Relaxed surfaces of Hf3Nb2Ga3 (P63/mcm)

Miller indices refer to the conventional cell with roughly a = 7.9 Å, c = 5.4 Å. A slab's termination, or an adsorbate's site, needn't be the most stable one. Unless it was free, the lattice is the bulk crystal's, which may come from another functional.

A (10-12) slab (18 Ga, 18 Hf and 12 Nb atoms), relaxed in r2SCAN:
48
Lattice="7.8996 0 0 0 14.7231 0 0 0 22.0539" pbc="T T F"
Ga 6.287 4.233 7.68
Ga 5.562 11.595 7.68
Hf 0.862 3.151 8.184
Nb 0.181 6.175 8.173
Hf 3.088 10.512 8.184
Nb 3.769 13.536 8.173
Ga 3.054 1.492 8.343
Ga 0.896 8.853 8.343
Hf 5.819 1.666 8.637
Hf 6.03 9.028 8.637
Nb 3.852 4.053 8.908
Nb 0.098 11.414 8.908
Hf 2.938 7.231 9.193
Hf 1.012 14.593 9.193
Ga 5.523 6.299 9.294
Ga 6.326 13.661 9.294
Ga 1.571 5.024 10.116
Ga 2.378 12.385 10.116
Hf 6.93 4.102 10.542
Hf 4.919 11.463 10.542
Nb 7.862 7.226 10.589
Nb 3.987 14.587 10.589
Hf 1.969 2.51 11.027
Ga 4.726 2.51 11.027
Hf 1.981 9.871 11.027
Ga 7.124 9.871 11.027
Hf 6.93 0.918 11.512
Nb 3.987 5.155 11.465
Hf 4.919 8.279 11.512
Nb 7.862 12.517 11.465
Ga 2.378 7.357 11.938
Ga 1.571 14.719 11.938
Ga 6.326 6.082 12.76
Ga 5.523 13.443 12.76
Hf 1.012 5.149 12.861
Hf 2.938 12.511 12.861
Nb 3.852 0.967 13.146
Nb 0.098 8.328 13.146
Hf 5.819 3.353 13.417
Hf 6.03 10.715 13.417
Ga 3.054 3.528 13.711
Ga 0.896 10.889 13.711
Hf 0.862 1.869 13.87
Nb 3.769 6.206 13.881
Hf 3.088 9.23 13.87
Nb 0.181 13.568 13.881
Ga 6.287 0.786 14.374
Ga 5.562 8.148 14.374

A (10-12) slab with CO added as an adsorbate (1 C, 18 Ga, 18 Hf, 12 Nb and 1 O atoms), relaxed in r2SCAN with the first 26 atoms held:
50
Lattice="7.8996 0 0 0 14.7231 0 0 0 22.0539" pbc="T T F"
Ga 6.287 4.233 6.43
Ga 5.562 11.595 6.43
Hf 0.862 3.151 6.934
Nb 0.181 6.175 6.923
Hf 3.088 10.512 6.934
Nb 3.769 13.536 6.923
Ga 3.054 1.492 7.093
Ga 0.896 8.853 7.093
Hf 5.819 1.666 7.387
Hf 6.03 9.028 7.387
Nb 3.852 4.053 7.658
Nb 0.098 11.414 7.658
Hf 2.938 7.231 7.943
Hf 1.012 14.593 7.943
Ga 5.523 6.299 8.044
Ga 6.326 13.661 8.044
Ga 1.571 5.024 8.866
Ga 2.378 12.385 8.866
Hf 6.93 4.102 9.292
Nb 7.862 7.226 9.339
Hf 4.919 11.463 9.292
Nb 3.987 14.587 9.339
Hf 1.969 2.51 9.777
Ga 4.726 2.51 9.777
Hf 1.981 9.871 9.777
Ga 7.124 9.871 9.777
Nb 3.987 5.123 10.2
Nb 7.863 12.517 10.21
Hf 6.933 0.915 10.259
Hf 4.916 8.281 10.288
Ga 2.414 7.349 10.653
Ga 1.573 14.712 10.688
Ga 6.292 6.058 11.495
Ga 5.518 13.453 11.496
Hf 2.935 12.5 11.619
Hf 1.028 5.196 11.693
Nb 3.857 0.953 11.891
Nb 0.115 8.26 11.916
Hf 5.841 3.346 12.17
Hf 5.968 10.759 12.177
Ga 3.072 3.505 12.442
Ga 0.851 10.864 12.406
Hf 0.87 1.85 12.627
Nb 0.172 13.548 12.624
Nb 3.717 6.136 12.715
Hf 2.972 9.148 12.733
C 1.712 7.108 12.842
Ga 5.592 8.205 13.026
Ga 6.296 0.776 13.111
O 2.534 7.463 13.927

A (10-12) slab with CO added as an adsorbate (1 C, 18 Ga, 18 Hf, 12 Nb and 1 O atoms), relaxed in r2SCAN with the first 26 atoms held:
50
Lattice="7.8996 0 0 0 14.7231 0 0 0 22.0539" pbc="T T F"
Ga 6.287 4.233 6.43
Ga 5.562 11.595 6.43
Hf 0.862 3.151 6.934
Nb 0.181 6.175 6.923
Hf 3.088 10.512 6.934
Nb 3.769 13.536 6.923
Ga 3.054 1.492 7.093
Ga 0.896 8.853 7.093
Hf 5.819 1.666 7.387
Hf 6.03 9.028 7.387
Nb 3.852 4.053 7.658
Nb 0.098 11.414 7.658
Hf 2.938 7.231 7.943
Hf 1.012 14.593 7.943
Ga 5.523 6.299 8.044
Ga 6.326 13.661 8.044
Ga 1.571 5.024 8.866
Ga 2.378 12.385 8.866
Hf 6.93 4.102 9.292
Nb 7.862 7.226 9.339
Hf 4.919 11.463 9.292
Nb 3.987 14.587 9.339
Hf 1.969 2.51 9.777
Ga 4.726 2.51 9.777
Hf 1.981 9.871 9.777
Ga 7.124 9.871 9.777
Hf 6.942 0.923 10.247
Nb 4.007 5.17 10.218
Nb 7.863 12.524 10.205
Hf 4.918 8.291 10.265
Ga 2.376 7.327 10.651
Ga 1.575 14.716 10.673
Ga 6.339 6.093 11.443
Ga 5.54 13.457 11.49
Hf 2.948 12.518 11.614
Hf 1.013 5.14 11.795
Nb 3.841 0.891 11.914
Nb 0.119 8.31 11.968
Hf 5.993 3.381 12.158
Hf 6.031 10.77 12.17
Ga 3.209 3.443 12.28
Ga 0.891 10.902 12.435
Hf 0.877 1.887 12.605
Hf 3.085 9.24 12.623
Nb 0.21 13.577 12.625
Nb 3.82 6.247 12.688
C 1.869 7.337 12.878
Ga 6.302 0.783 13.08
Ga 5.571 8.253 13.125
O 1.864 6.08 13.495
